Relaxed structures: Pa-3 MgTe2(110) on Pm-3m SrTiO3(110)

1 cell of MgTe2(110) on 3 of SrTiO3(110), with [001] along [1-11]; the film is strained by −4.0% and −4.0% in the plane and +3.1% along its normal. The learned potential PET-MAD placed the film on the substrate, for up to three pairs of terminations. DFT then relaxed up to 6 Å on each side of the interface, with the rest of the substrate held and the rest of the film rigid, and the same atoms of each slab alone.

The interface (18 Mg, 63 O, 21 Sr, 36 Te and 21 Ti atoms), relaxed in r2SCAN+rVV10:
159
Lattice="3.902 5.5182 0 -7.804 5.5182 0 0 0 56" pbc="T T F"
O -5.85 4.438 6.774
O -1.948 4.438 6.774
O 1.954 4.438 6.774
O 0.002 2.602 7.68
O -3.9 8.12 7.68
O 0.002 8.12 7.68
Ti -1.95 3.034 7.803
Ti 1.952 3.034 7.803
Ti -1.95 8.552 7.803
Sr 0.002 0.075 7.856
Sr -3.901 5.593 7.856
Sr 0.001 5.593 7.856
O -5.852 6.721 9.093
O -1.95 6.721 9.093
O 1.952 6.721 9.093
O -1.952 3.964 9.353
O 1.951 3.964 9.353
O -1.952 9.482 9.353
Sr -3.901 2.793 10.626
Sr 0.001 2.793 10.626
O -3.902 5.501 10.588
O 0 5.502 10.588
Ti -5.851 5.583 10.58
Ti -1.949 5.583 10.58
Ti 1.953 5.583 10.58
Sr -3.901 8.312 10.626
O -3.902 11.02 10.588
O -1.951 1.38 11.973
O -5.853 4.139 11.973
O -1.951 4.139 11.973
O 1.951 4.139 11.973
O -5.853 6.898 11.973
O -1.951 6.898 11.973
Sr 0 0 13.352
O -3.902 2.759 13.352
Ti -1.951 2.759 13.352
O 0 2.759 13.352
Ti 1.951 2.759 13.352
Sr -3.902 5.518 13.352
Sr 0 5.518 13.352
O -3.902 8.277 13.352
Ti -1.951 8.277 13.352
O -1.951 1.38 14.732
O -5.853 4.139 14.732
O -1.951 4.139 14.732
O 1.951 4.139 14.732
O -5.853 6.898 14.732
O -1.951 6.898 14.732
O 0 0 16.111
Sr -3.902 2.759 16.111
Sr 0 2.759 16.111
Ti -5.853 5.518 16.111
O -3.902 5.518 16.111
Ti -1.951 5.518 16.111
O 0 5.518 16.111
Ti 1.951 5.518 16.111
Sr -3.902 8.277 16.111
O -1.951 1.38 17.491
O -5.853 4.139 17.491
O -1.951 4.139 17.491
O 1.951 4.139 17.491
O -5.853 6.898 17.491
O -1.951 6.898 17.491
Sr 0 0 18.87
O -3.902 2.759 18.87
Ti -1.951 2.759 18.87
O 0 2.759 18.87
Ti 1.951 2.759 18.87
Sr -3.902 5.518 18.87
Sr 0 5.518 18.87
O -3.902 8.277 18.87
Ti -1.951 8.277 18.87
O -1.935 4.131 20.23
O 1.953 4.158 20.225
O -1.963 6.867 20.222
O -1.956 1.421 20.305
O -5.849 6.904 20.29
O -1.967 9.616 20.269
Ti -1.923 5.519 21.532
Sr 0.028 2.756 21.592
O -3.872 5.433 21.595
O -0.02 5.517 21.565
Ti 1.943 5.572 21.641
Sr -3.908 8.29 21.625
Sr -0.02 8.282 21.645
O -0.017 0.018 21.651
Ti -5.86 5.504 21.692
O 1.888 4.042 22.923
O -1.88 4.101 22.999
O -1.965 6.898 22.958
O -2.003 9.638 23.036
O -5.724 6.739 23.118
O 1.846 6.698 23.15
O -0.008 2.394 24.133
Sr -3.759 5.494 24.143
O -3.901 2.774 24.305
Ti 1.913 2.872 24.323
Sr -3.944 10.947 24.333
Ti -1.853 2.876 24.394
Sr -0.057 5.594 24.4
Ti -1.92 8.153 24.4
O -3.959 8.34 24.394
O -2.147 6.846 25.638
O -1.469 3.972 25.72
O 1.525 3.95 25.685
Te -5.414 4.858 26.645
Mg 0.105 3.828 27.127
Mg -3.066 6.514 27.334
Te -0.483 1.02 27.466
Te 0.68 6.817 27.466
Te -2.429 8.806 28.738
Te -2.158 4.524 29.011
Te 1.54 3.802 29.961
Te -5.095 6.842 30.051
Mg 0.084 8.05 30.071
Mg -3.826 10.898 30.103
Te -1.345 5.942 31.226
Te -1.367 1.847 31.523
Te -4.335 3.894 32.637
Mg 0.147 3.94 32.642
Mg -3.752 6.703 32.638
Te -3.17 9.512 32.631
Te 1.637 6.062 33.769
Te -6.159 7.433 34.073
Te -1.301 4.048 35.209
Te -2.311 6.591 35.202
Mg 0.143 8.079 35.203
Mg -3.755 10.835 35.202
Te -5.253 8.722 36.337
Te -5.244 4.579 36.637
Te -0.433 1.135 37.769
Mg 0.15 3.944 37.771
Mg -3.755 6.699 37.775
Te 0.732 6.753 37.763
Te -2.265 8.821 38.901
Te -2.257 4.674 39.205
Te 1.591 3.832 40.335
Te -5.202 6.807 40.342
Mg 0.147 8.076 40.334
Mg -3.759 10.838 40.336
Te -1.351 5.962 41.469
Te -1.342 1.82 41.77
Te -4.335 3.894 42.902
Mg 0.147 3.94 42.907
Mg -3.752 6.703 42.903
Te -3.17 9.512 42.896
Te 1.667 6.058 44.05
Te -6.146 7.44 44.267
Te -2.274 6.585 45.321
Te -1.373 4.007 45.379
Mg -7.606 5.442 45.575
Mg 0.159 7.993 45.624
Te -5.167 8.725 46.519
Te -5.268 4.443 47.144
Mg 0.221 3.978 47.653
Mg -3.688 6.703 47.708
Te -0.416 1.248 48.134
Te 0.709 6.705 48.24
Te -2.48 8.601 49.29

The strained slab of Pa-3 MgTe2(110) alone (18 Mg and 36 Te atoms), relaxed in r2SCAN+rVV10:
54
Lattice="3.902 5.5182 0 -7.804 5.5182 0 0 0 38.4" pbc="T T F"
Te -5.083 4.791 7.65
Te -0.385 1.175 8.682
Te 0.733 6.652 8.807
Mg -3.811 6.66 9.216
Mg 0.117 3.906 9.277
Te -2.246 8.937 9.81
Te -2.305 4.664 10.437
Mg -7.658 5.418 11.319
Mg 0.114 7.955 11.373
Te 1.672 3.875 11.576
Te -5.208 6.821 11.622
Te -1.346 5.957 12.681
Te -1.356 1.819 12.923
Te -4.324 3.891 14.069
Mg 0.158 3.937 14.074
Mg -3.741 6.7 14.07
Te -3.159 9.509 14.063
Te 1.648 6.059 15.2
Te -6.148 7.431 15.505
Te -1.29 4.045 16.641
Te -2.3 6.588 16.634
Mg 0.154 8.076 16.635
Mg -3.744 10.832 16.634
Te -5.242 8.719 17.769
Te -5.233 4.576 18.069
Te -0.422 1.132 19.201
Mg 0.161 3.941 19.203
Mg -3.744 6.697 19.207
Te 0.743 6.75 19.195
Te -2.254 8.818 20.333
Te -2.246 4.671 20.637
Te 1.602 3.829 21.767
Te -5.192 6.804 21.774
Mg 0.158 8.073 21.766
Mg -3.748 10.835 21.767
Te -1.34 5.96 22.901
Te -1.331 1.817 23.202
Te -4.324 3.891 24.334
Mg 0.158 3.937 24.339
Mg -3.741 6.7 24.335
Te -3.159 9.509 24.328
Te 1.678 6.055 25.482
Te -6.136 7.437 25.699
Te -1.362 4.004 26.811
Te -2.264 6.582 26.753
Mg -7.595 5.439 27.007
Mg 0.17 7.991 27.056
Te -5.156 8.722 27.951
Te -5.258 4.44 28.576
Mg 0.232 3.975 29.085
Mg -3.677 6.7 29.14
Te -0.405 1.245 29.566
Te 0.72 6.702 29.672
Te -2.469 8.599 30.722
